Relaxed structures from a DFT study of these cases:
- a Ga dangling bond (backed by two As and one O) with Si in place of the Ga near the interface of Al2O3 on cation-terminated In0.5Ga0.5As(001)
- a Ga dangling bond (backed by two As and one O) near the interface of Al2O3 on cation-terminated In0.5Ga0.5As(001)

They can include metastable forms and reference structures, such as a clean host or a free molecule. Learned potentials proposed many of the starting structures, and made any amorphous part.

A periodic cell (Al58As48Ga27HIn28O98Si, charge +2), relaxed in r2SCAN:
261
Lattice="11.849 0 0 0 11.7451 0 0.4268 0.5867 31.418" pbc="T T T"
In 6.542 5.632 0.02
In 0.469 0.121 0.055
Ga 9.108 3.14 0.101
O 7.91 10.618 0.125
Ga 2.669 3.316 0.235
In 11.45 6.607 0.274
In 6.154 0.068 0.453
Ga 8.995 9.288 0.846
Ga 2.919 9.179 0.859
As 4.401 4.739 1.516
As 7.668 1.814 1.664
As 10.276 4.713 1.663
As 7.557 7.473 1.744
As 1.698 1.668 1.824
As 1.567 7.47 1.832
As 10.57 10.785 1.892
As 4.445 10.632 2.005
In 0.067 3.217 3.114
In 5.943 3.268 3.073
Ga 9.039 0.368 3.224
Ga 3.128 6.082 3.183
Ga 8.904 6.075 3.238
In 6.017 8.96 3.276
In 0.102 9.114 3.313
Ga 3.027 0.347 3.388
As 1.714 4.628 4.63
As 7.658 10.534 4.624
As 4.483 1.794 4.718
As 10.332 1.838 4.72
As 7.547 4.624 4.695
As 4.358 7.588 4.736
As 10.32 7.568 4.677
As 1.711 10.541 4.795
In 6.054 0.234 6.118
Ga 3.06 3.209 6.147
In 0.122 6.116 6.1
Ga 8.98 9.068 6.12
In 11.909 0.301 6.152
Ga 8.945 3.224 6.183
In 6.001 6.128 6.16
Ga 3.049 9.071 6.225
As 1.693 1.742 7.627
As 7.61 1.712 7.643
As 4.407 4.662 7.64
As 10.357 4.683 7.623
As 1.675 7.577 7.648
As 7.61 7.618 7.617
As 4.443 10.548 7.643
As 10.329 10.534 7.613
Ga 8.976 0.24 9.081
Ga 3.049 0.264 9.072
In 6.005 3.188 9.086
In 11.937 3.196 9.092
Ga 3.053 6.116 9.085
Ga 8.997 6.16 9.057
In 6.009 9.057 9.101
In 11.904 9.051 9.075
As 7.634 4.686 10.525
As 1.667 10.521 10.531
As 4.403 1.727 10.57
As 10.345 1.702 10.564
As 1.686 4.678 10.577
As 4.426 7.551 10.575
As 10.339 7.586 10.605
As 7.62 10.512 10.578
Ga 3.008 9.018 11.948
In 6.03 0.267 11.995
Ga 3.041 3.202 12.006
Ga 8.994 3.224 11.964
In 6.078 6.129 12.04
Ga 8.951 9.035 12.046
In 11.924 11.956 12.024
In 11.963 6.132 12.069
As 7.624 1.798 13.446
As 4.399 10.468 13.358
As 1.637 1.759 13.459
As 4.47 4.644 13.494
As 10.373 4.613 13.527
As 10.294 10.499 13.529
As 1.674 7.64 13.563
As 7.644 7.558 13.621
Ga 3.026 11.943 14.712
Ga 8.954 0.338 14.883
Ga 3.113 6.134 14.894
In 5.957 9.104 14.924
In 5.994 3.123 14.989
Ga 9.097 6.064 15.03
In 11.863 3.097 15.054
In 11.757 8.948 15.051
As 1.564 10.645 16.2
As 4.453 1.424 16.276
As 1.868 4.535 16.301
As 7.493 10.728 16.319
As 4.466 7.564 16.456
As 10.459 1.437 16.624
As 7.719 4.5 16.607
As 10.391 7.391 16.717
Ga 2.809 9.04 17.526
Si 8.743 2.576 17.62
Ga 3.118 2.867 17.643
Ga 8.805 9.119 17.577
In 6.41 6.472 17.85
In 0.644 5.983 17.998
O 1.483 7.901 18.223
In 5.848 11.913 18.158
O 7.409 8.176 18.436
In 1.19 11.787 18.518
O 1.679 2.099 18.623
O 8.092 1.797 18.846
O 4.383 3.354 18.92
O 2.768 10.231 19.037
O 8.712 10.235 19.163
O 3.422 6.054 19.507
O 4.307 0.709 19.599
O 0.716 4.721 19.716
O 5.662 10.21 19.657
Al 4.615 4.854 19.791
O 6.113 5.845 19.817
Al 0.978 8.472 19.779
Al 7.214 9.336 19.79
O 11.298 9.317 19.804
Al 1.174 3.026 20.053
O 11.776 11.724 20.12
Al 10.18 10.742 20.156
Al 4.016 10.795 20.199
Al 4.44 2.276 20.564
O 11.912 7.15 20.636
Al 8.09 1.565 20.738
O 6.355 2.241 20.798
O 11.493 2.576 20.785
O 2.357 8.396 20.897
Al 3.174 6.864 20.996
O 9.631 0.585 21.068
O 2.634 3.006 21.058
Al 0.511 5.593 21.243
O 7.202 8.267 21.223
O 4.816 4.03 21.365
Al 6.24 6.744 21.388
O 8.626 3.186 21.452
Al 10.905 8.476 21.458
O 9.539 9.723 21.523
Al 11.471 0.935 21.699
O 3.235 10.663 21.834
O 7.397 11.949 21.847
Al 10.343 3.363 21.935
Al 6.745 3.725 21.879
O 2.175 5.704 21.955
O 4.602 6.974 21.996
O 4.367 1.229 22.14
O 10.981 5.006 22.19
O 1.313 0.995 22.398
Al 3.098 4.121 22.438
O 6.969 5.466 22.363
O 9.848 7.47 22.485
O 0.355 9.168 22.489
Al 2.18 9.3 22.456
Al 6.044 1.078 22.599
Al 8.435 8.633 22.562
Al 9.018 11.482 22.789
Al 2.929 12.164 22.837
O 10.889 11.508 23.06
O 11.059 2.352 23.207
O 6.574 2.694 23.3
Al 10.291 6.095 23.495
O 1.624 3.808 23.59
O 2.883 8.127 23.613
O 4.19 4.784 23.686
O 8.521 10.017 23.736
Al 1.11 2.112 23.815
Al 3.819 6.591 23.83
O 8.868 1.203 23.894
O 7.592 7.716 23.861
Al 11.852 10.304 23.851
Al 7.297 6.007 24.058
O 1.829 10.375 24.073
O 8.981 5.202 24.226
O 6.218 0.465 24.346
O 2.855 1.359 24.354
O 11.779 6.414 24.417
Al 7.369 1.797 24.579
Al 1.199 5.154 24.736
O 5.297 6.819 24.755
Al 10.341 1.681 24.873
Al 2.424 9.006 25.096
Al 8.173 8.959 25.148
O 12.125 1.459 25.214
Al 5.065 4.685 25.247
O 6.829 4.788 25.239
O 2.655 5.976 25.246
O 11.038 9.582 25.226
O 6.362 9.556 25.413
O 9.49 7.581 25.552
O 10.273 3.368 25.749
Al 8.573 4.15 25.702
Al 11.423 7.807 25.717
Al 6.098 11.244 25.842
Al 3.728 1.496 25.9
Al 5.413 8.17 25.923
O 7.863 2.529 26.047
O 4.662 3.053 25.959
O 9.763 0.506 26.235
O 1.264 8.34 26.208
O 3.745 8.772 26.212
O 1.06 4.322 26.299
O 4.592 11.819 26.517
O 8.611 9.711 26.726
Al 10.298 10.525 26.711
Al 0.76 1.061 26.837
O 4.555 5.376 26.91
Al 2.647 5.119 27.031
O 11.166 6.578 27.042
O 2.414 1.506 27.119
Al 11.438 3.679 27.08
Al 9.4 6.659 27.06
O 6.607 7.476 27.085
O 12.107 11.189 27.058
O 8.761 5.04 27.248
O 6.964 12.066 27.19
Al 8.483 1.278 27.349
Al 2.621 8.114 27.601
Al 4.886 3.675 27.737
O 11.561 2.08 27.852
O 1.94 6.47 27.978
Al 5.628 6.34 28.135
Al 7.652 8.836 28.062
O 3.13 3.819 28.208
O 10.845 9.45 28.206
Al 12.13 6.215 28.446
O 4.194 7.577 28.396
Al 5.443 12.111 28.356
O 4.935 2.097 28.453
O 8.833 2.66 28.526
O 6.3 4.619 28.468
O 8.887 7.463 28.476
O 6.08 9.716 28.452
Al 12.227 10.426 28.619
Al 8.044 4.217 28.719
O 11.772 4.503 28.676
O 1.977 9.539 28.684
Al 3.103 1.961 28.76
O 9.261 12.037 28.783
O 3.736 11.908 29.14
Al 10.563 1.426 29.214
Al 5.209 8.573 29.44
Al 10.018 8.476 29.468
O 8.462 9.501 29.54
O 6.202 7.12 29.75
O 11.452 7.186 29.681
O 11.758 11.785 29.713
Al 3.04 10.484 29.764
Al 8.104 11.165 29.784
O 6.55 12.04 29.825
O 1.734 2.139 29.911
Al 0.65 3.544 30.017
O 8.344 4.746 30.434
O 10.901 2.685 30.561
O 4.188 9.386 30.588
H 4.139 3.26 30.683
O 1.498 4.66 31.067
O 10.485 8.818 31.187
O 2.147 10.788 31.247

A periodic cell (Al58As48Ga27HIn28O98Si), relaxed in r2SCAN:
261
Lattice="11.849 0 0 0 11.7451 0 0.4268 0.5867 31.418" pbc="T T T"
In 6.541 5.633 0.021
In 0.479 0.114 0.063
Ga 9.109 3.136 0.098
O 7.896 10.599 0.127
Ga 2.677 3.314 0.242
In 11.443 6.61 0.274
In 6.151 0.066 0.453
Ga 2.928 9.175 0.861
Ga 8.992 9.28 0.852
As 4.399 4.747 1.516
As 7.665 1.816 1.659
As 10.273 4.714 1.661
As 7.551 7.474 1.748
As 1.697 1.673 1.828
As 1.565 7.473 1.83
As 10.567 10.784 1.888
As 4.443 10.637 2.008
In 0.068 3.225 3.126
In 5.943 3.276 3.08
Ga 9.04 0.372 3.227
Ga 3.123 6.089 3.192
Ga 8.903 6.081 3.246
In 6.02 8.971 3.289
In 0.102 9.121 3.322
Ga 3.026 0.356 3.398
As 1.709 4.643 4.638
As 7.657 10.549 4.629
As 4.482 1.807 4.721
As 10.328 1.846 4.717
As 7.54 4.638 4.696
As 4.354 7.599 4.734
As 10.316 7.579 4.679
As 1.706 10.556 4.796
In 6.057 0.254 6.138
In 0.116 6.134 6.123
Ga 8.979 9.082 6.136
In 11.909 0.319 6.17
Ga 3.06 3.227 6.163
Ga 8.942 3.236 6.188
In 5.996 6.145 6.177
Ga 3.048 9.089 6.233
As 7.609 1.739 7.649
As 1.691 1.766 7.633
As 4.403 4.682 7.649
As 10.343 4.692 7.619
As 1.671 7.609 7.649
As 7.603 7.639 7.621
As 4.441 10.566 7.642
As 10.326 10.554 7.618
Ga 3.055 0.289 9.09
Ga 8.978 0.27 9.103
In 6.008 3.217 9.116
In 11.93 3.22 9.11
Ga 3.044 6.147 9.101
Ga 8.985 6.169 9.072
In 6.011 9.09 9.124
In 11.91 9.086 9.101
As 1.665 10.57 10.544
As 10.346 1.73 10.579
As 4.406 1.752 10.578
As 1.665 4.717 10.572
As 7.623 4.716 10.554
As 4.42 7.585 10.574
As 10.34 7.595 10.579
As 7.617 10.556 10.58
In 6.053 0.324 12.04
Ga 3.031 3.246 12.008
Ga 8.993 3.248 12.009
Ga 3.008 9.058 11.967
Ga 8.963 9.054 12.027
In 11.938 0.267 12.076
In 6.046 6.16 12.083
In 11.938 6.156 12.097
As 4.396 10.521 13.36
As 1.645 1.841 13.493
As 7.634 1.841 13.497
As 4.42 4.666 13.498
As 10.316 10.493 13.494
As 10.356 4.655 13.555
As 7.653 7.611 13.582
As 1.672 7.665 13.552
Ga 3.068 0.289 14.74
Ga 9.015 0.33 14.882
Ga 3.06 6.14 14.93
In 5.98 9.153 14.905
In 6.013 3.249 15.039
In 11.909 3.225 15.131
Ga 9.003 6.071 15.073
In 11.812 9.011 15.065
As 1.608 10.725 16.208
As 4.499 1.506 16.305
As 7.481 10.787 16.297
As 4.506 7.569 16.391
As 10.312 1.63 16.548
As 1.769 4.729 16.482
As 7.723 4.524 16.591
As 10.383 7.455 16.676
Ga 2.901 9.069 17.402
Ga 8.772 9.133 17.497
Ga 3.073 2.932 17.614
In 6.455 6.446 17.779
In 0.411 0.513 18.006
O 1.533 8.015 18.149
In 6.051 0.377 18.232
Si 8.991 2.821 18.303
In 0.492 6.203 18.296
O 7.392 8.183 18.385
O 1.633 2.137 18.576
O 7.965 1.603 18.901
O 4.352 3.342 18.929
O 2.822 10.037 19.085
O 8.76 10.195 19.122
O 3.391 6.029 19.505
O 4.349 0.708 19.584
Al 1.37 8.997 19.585
O 5.735 10.255 19.666
O 0.751 4.64 19.759
Al 4.607 4.851 19.769
O 6.094 5.848 19.781
Al 7.237 9.314 19.754
O 11.518 9.349 19.832
O 11.683 11.777 19.949
Al 1.18 2.972 20.061
Al 10.218 10.655 20.122
Al 4.054 10.794 20.14
O 11.82 6.976 20.47
Al 4.409 2.257 20.553
Al 8.057 1.492 20.772
O 11.497 2.516 20.814
O 6.324 2.206 20.857
O 2.294 8.332 20.944
Al 3.131 6.826 20.986
O 9.607 0.507 21.112
O 2.634 2.943 21.076
Al 0.496 5.529 21.243
O 7.226 8.226 21.19
Al 6.232 6.726 21.349
Al 11.035 8.355 21.335
O 4.801 4.025 21.356
O 9.62 9.562 21.415
O 8.606 3.113 21.503
Al 11.461 0.858 21.625
O 3.225 10.628 21.797
Al 10.336 3.301 21.942
Al 6.726 3.701 21.89
O 7.378 11.926 21.908
O 2.162 5.672 21.987
O 4.585 6.94 21.978
O 4.343 1.207 22.15
O 11 4.923 22.231
O 6.961 5.447 22.346
O 1.286 0.934 22.378
Al 3.103 4.085 22.427
O 9.926 7.402 22.465
Al 8.523 8.563 22.491
O 0.37 9.059 22.52
Al 2.188 9.256 22.467
Al 6.017 1.08 22.603
Al 9.02 11.488 22.802
Al 2.911 12.12 22.806
O 10.9 11.448 23.024
O 11.047 2.324 23.244
O 6.552 2.692 23.333
Al 10.314 6.041 23.486
O 1.639 3.751 23.599
O 2.914 8.105 23.63
O 4.197 4.753 23.682
O 8.579 9.968 23.67
Al 1.078 2.064 23.787
Al 3.838 6.562 23.79
O 7.633 7.689 23.825
Al 11.839 10.229 23.817
O 8.868 1.17 23.937
Al 7.31 5.987 24.033
O 1.822 10.336 24.068
O 8.986 5.177 24.23
O 2.837 1.295 24.346
O 6.202 0.46 24.365
O 11.789 6.366 24.436
Al 7.361 1.782 24.588
Al 1.216 5.108 24.723
O 5.308 6.804 24.73
Al 10.345 1.675 24.892
Al 8.202 8.937 25.094
Al 2.432 8.983 25.096
O 12.125 1.444 25.226
Al 5.067 4.664 25.236
O 6.831 4.783 25.236
O 2.666 5.937 25.244
O 11.048 9.555 25.233
O 6.379 9.541 25.384
O 9.501 7.561 25.548
Al 8.567 4.14 25.703
Al 11.433 7.77 25.704
O 10.268 3.354 25.776
Al 6.105 11.223 25.845
Al 3.725 1.465 25.876
Al 5.423 8.155 25.89
O 4.657 3.031 25.956
O 7.858 2.518 26.057
O 1.274 8.313 26.212
O 3.757 8.753 26.217
O 9.776 0.494 26.263
O 1.064 4.3 26.303
O 4.6 11.802 26.528
O 8.615 9.696 26.691
Al 10.31 10.503 26.696
Al 0.77 1.043 26.836
O 4.562 5.361 26.904
Al 2.649 5.103 27.016
O 11.167 6.564 27.049
O 2.424 1.488 27.115
Al 11.448 3.661 27.086
Al 9.403 6.648 27.053
O 6.595 7.469 27.079
O 12.123 11.17 27.061
O 8.75 5.037 27.249
O 6.974 12.046 27.197
Al 8.486 1.272 27.359
Al 2.626 8.093 27.598
Al 4.887 3.66 27.729
O 11.576 2.063 27.863
O 1.944 6.448 27.979
Al 7.649 8.834 28.031
Al 5.624 6.33 28.129
O 3.134 3.807 28.204
O 10.842 9.447 28.208
Al 5.441 12.097 28.349
Al 12.134 6.202 28.449
O 4.189 7.557 28.411
O 6.072 9.709 28.434
O 4.942 2.086 28.458
O 8.823 2.66 28.529
O 6.295 4.61 28.472
O 8.884 7.46 28.463
Al 12.232 10.41 28.619
Al 8.039 4.215 28.718
O 11.774 4.49 28.682
O 1.981 9.52 28.689
Al 3.108 1.95 28.752
O 9.26 12.043 28.81
O 3.736 11.897 29.139
Al 10.583 1.404 29.224
Al 5.213 8.564 29.432
Al 10.009 8.471 29.459
O 8.452 9.498 29.517
O 6.21 7.114 29.744
O 11.453 7.18 29.679
O 11.77 11.767 29.718
Al 3.044 10.472 29.763
Al 8.097 11.157 29.786
O 6.541 12.024 29.827
O 1.742 2.127 29.91
Al 0.658 3.532 30.018
O 8.346 4.747 30.432
O 10.91 2.673 30.564
O 4.199 9.38 30.587
H 4.143 3.254 30.688
O 1.506 4.651 31.062
O 10.471 8.813 31.178
O 2.155 10.78 31.247

A periodic cell (Al58As48Ga27HIn28O98Si, charge -2), relaxed in r2SCAN:
261
Lattice="11.849 0 0 0 11.7451 0 0.4268 0.5867 31.418" pbc="T T T"
In 6.532 5.654 0.019
In 0.487 0.137 0.072
Ga 9.102 3.155 0.087
O 7.876 10.614 0.133
Ga 2.682 3.335 0.247
In 11.445 6.622 0.272
In 6.141 0.091 0.463
Ga 8.981 9.296 0.847
Ga 2.92 9.195 0.856
As 4.402 4.762 1.516
As 7.667 1.837 1.655
As 10.271 4.726 1.654
As 7.546 7.488 1.744
As 1.704 1.691 1.829
As 1.564 7.49 1.825
As 10.563 10.798 1.877
As 4.438 10.648 2.008
In 0.066 3.238 3.129
In 5.945 3.292 3.089
Ga 9.041 0.385 3.226
Ga 3.122 6.102 3.193
Ga 8.901 6.095 3.244
In 6.018 8.983 3.294
In 0.097 9.136 3.322
Ga 3.025 0.365 3.405
As 1.714 4.651 4.631
As 7.66 10.56 4.621
As 4.486 1.813 4.718
As 10.333 1.851 4.713
As 7.545 4.652 4.694
As 4.358 7.602 4.731
As 10.316 7.588 4.671
As 1.705 10.563 4.796
In 6.059 0.257 6.146
In 0.116 6.139 6.123
Ga 8.978 9.091 6.141
In 11.91 0.324 6.185
Ga 3.064 3.23 6.169
Ga 8.95 3.245 6.189
In 5.998 6.151 6.193
Ga 3.048 9.088 6.236
As 7.618 1.746 7.635
As 1.698 1.77 7.632
As 4.409 4.677 7.649
As 10.354 4.696 7.613
As 1.671 7.605 7.64
As 7.607 7.649 7.621
As 4.448 10.557 7.633
As 10.327 10.553 7.617
Ga 3.059 0.273 9.093
Ga 8.981 0.281 9.111
In 6.024 3.214 9.129
In 11.939 3.227 9.125
Ga 3.04 6.139 9.109
Ga 8.993 6.172 9.081
In 6.013 9.089 9.148
In 11.908 9.075 9.112
As 7.639 4.716 10.548
As 1.667 10.555 10.533
As 4.427 1.723 10.557
As 10.349 1.74 10.573
As 1.676 4.709 10.584
As 4.412 7.577 10.566
As 10.344 7.588 10.588
As 7.624 10.567 10.577
Ga 3.056 3.204 12.005
Ga 9.011 3.262 12.036
Ga 2.988 9.029 11.99
Ga 8.971 9.071 12.044
In 6.056 0.31 12.075
In 11.932 0.252 12.068
In 6.035 6.142 12.081
In 11.939 6.145 12.134
As 4.382 10.501 13.357
As 1.674 1.782 13.462
As 7.644 1.842 13.498
As 4.439 4.618 13.478
As 7.624 7.624 13.537
As 10.34 10.497 13.503
As 10.369 4.642 13.59
As 1.671 7.643 13.58
Ga 3.062 11.99 14.791
Ga 9.009 0.311 14.899
Ga 3.03 6.027 14.94
In 5.927 9.105 14.92
In 6.017 3.226 15.071
In 12.012 3.2 15.129
Ga 9.013 6.164 15.057
In 11.832 9.024 15.134
As 4.505 1.487 16.33
As 4.464 7.475 16.346
As 1.707 10.63 16.294
As 7.407 10.803 16.263
As 10.359 1.6 16.539
As 7.755 4.54 16.558
As 1.727 4.752 16.582
As 10.352 7.513 16.675
Ga 8.715 9.142 17.404
Ga 3.054 2.939 17.593
Ga 2.895 8.876 17.588
In 6.439 6.454 17.744
In 0.472 0.434 18.006
O 1.421 7.91 18.041
In 11.166 4.977 18.126
Si 8.944 2.795 18.23
In 6.056 0.35 18.258
O 7.345 8.207 18.376
O 1.638 2.097 18.606
O 7.963 1.566 18.9
O 4.353 3.311 18.935
O 3.517 9.788 18.98
O 8.793 10.173 19.068
O 3.521 6.04 19.469
O 4.348 0.702 19.605
Al 0.844 8.18 19.6
Al 4.673 4.819 19.742
O 0.792 4.583 19.829
O 6.184 5.787 19.771
O 11.286 9.191 19.847
Al 7.321 9.326 19.758
O 6.007 10.469 19.845
O 11.714 11.648 19.948
Al 1.225 2.924 20.102
Al 10.188 10.619 20.09
Al 4.221 10.765 20.16
Al 4.418 2.231 20.549
O 11.813 7.014 20.676
Al 8.08 1.478 20.76
O 11.521 2.449 20.827
O 2.202 8.286 20.816
O 6.342 2.189 20.876
Al 3.192 6.862 20.906
O 9.634 0.504 21.078
O 2.677 2.909 21.114
O 7.247 8.21 21.192
Al 0.564 5.513 21.252
Al 6.26 6.709 21.308
O 4.839 4.024 21.353
O 8.634 3.111 21.493
Al 10.915 8.405 21.46
O 9.521 9.67 21.508
Al 11.491 0.776 21.556
O 3.251 10.598 21.772
Al 10.368 3.277 21.933
Al 6.752 3.702 21.873
O 4.621 6.987 21.947
O 2.245 5.693 21.965
O 7.429 11.96 21.959
O 4.364 1.176 22.174
O 11.009 4.925 22.204
O 6.988 5.455 22.346
Al 2.154 9.245 22.321
O 1.29 0.916 22.373
Al 3.149 4.094 22.406
O 9.838 7.433 22.526
Al 8.435 8.604 22.549
O 0.337 9.106 22.532
Al 6.041 1.101 22.595
Al 9.044 11.465 22.782
Al 2.917 12.08 22.807
O 10.914 11.482 23.03
O 11.069 2.405 23.3
O 6.583 2.718 23.335
Al 10.323 6.026 23.45
O 2.872 8.115 23.548
O 1.655 3.773 23.578
O 4.214 4.782 23.663
Al 3.823 6.585 23.711
O 8.549 9.994 23.738
Al 1.076 2.079 23.759
Al 11.874 10.288 23.832
O 8.909 1.17 23.944
O 7.574 7.713 23.883
Al 7.344 5.99 24.019
O 1.845 10.382 24.04
O 9.003 5.194 24.242
O 2.84 1.313 24.336
O 6.219 0.492 24.38
O 11.779 6.379 24.419
Al 7.402 1.792 24.565
Al 1.215 5.117 24.702
O 5.241 6.82 24.742
Al 10.363 1.706 24.89
Al 2.432 8.995 25.019
Al 8.181 8.961 25.138
O 12.141 1.457 25.224
Al 5.058 4.756 25.228
O 6.831 4.835 25.25
O 2.659 5.949 25.228
O 11.054 9.596 25.233
O 6.365 9.579 25.421
O 9.492 7.606 25.569
Al 8.564 4.162 25.714
Al 11.425 7.797 25.679
O 10.262 3.376 25.807
Al 3.729 1.515 25.856
Al 5.408 8.178 25.875
Al 6.11 11.269 25.855
O 7.855 2.54 26.046
O 4.637 3.099 25.952
O 1.276 8.338 26.162
O 3.742 8.792 26.17
O 9.786 0.528 26.288
O 1.058 4.327 26.296
O 4.611 11.865 26.541
O 8.615 9.732 26.72
Al 10.313 10.534 26.691
Al 0.783 1.071 26.831
O 4.55 5.412 26.915
Al 2.642 5.139 26.994
O 11.168 6.599 27.043
O 2.433 1.527 27.112
Al 11.454 3.685 27.091
Al 9.403 6.681 27.059
O 6.592 7.506 27.076
O 12.131 11.2 27.064
O 6.981 12.077 27.221
O 8.743 5.075 27.254
Al 8.489 1.312 27.364
Al 2.623 8.138 27.55
Al 4.875 3.708 27.717
O 11.591 2.088 27.872
O 1.945 6.493 27.957
Al 7.651 8.865 28.046
Al 5.615 6.371 28.122
O 3.12 3.85 28.201
O 10.849 9.475 28.21
Al 5.442 12.157 28.349
Al 12.14 6.237 28.436
O 4.186 7.617 28.382
O 4.939 2.141 28.464
O 8.792 2.701 28.526
O 6.284 4.654 28.47
O 8.884 7.486 28.477
O 6.091 9.741 28.465
Al 0.392 10.434 28.613
Al 3.107 1.994 28.746
Al 8.023 4.253 28.715
O 11.781 4.525 28.682
O 1.99 9.555 28.669
O 9.261 12.088 28.838
O 3.739 11.938 29.143
Al 10.612 1.412 29.23
Al 5.207 8.596 29.429
Al 10.016 8.501 29.461
O 8.468 9.533 29.525
O 6.186 7.139 29.747
O 11.464 7.21 29.673
O 11.785 11.784 29.723
Al 3.048 10.505 29.752
Al 8.086 11.19 29.787
O 6.534 12.069 29.834
O 1.743 2.156 29.909
Al 0.662 3.562 30.016
O 8.338 4.778 30.43
O 10.913 2.698 30.557
O 4.192 9.408 30.583
H 4.139 3.273 30.685
O 1.511 4.676 31.066
O 10.472 8.828 31.183
O 2.152 10.801 31.236
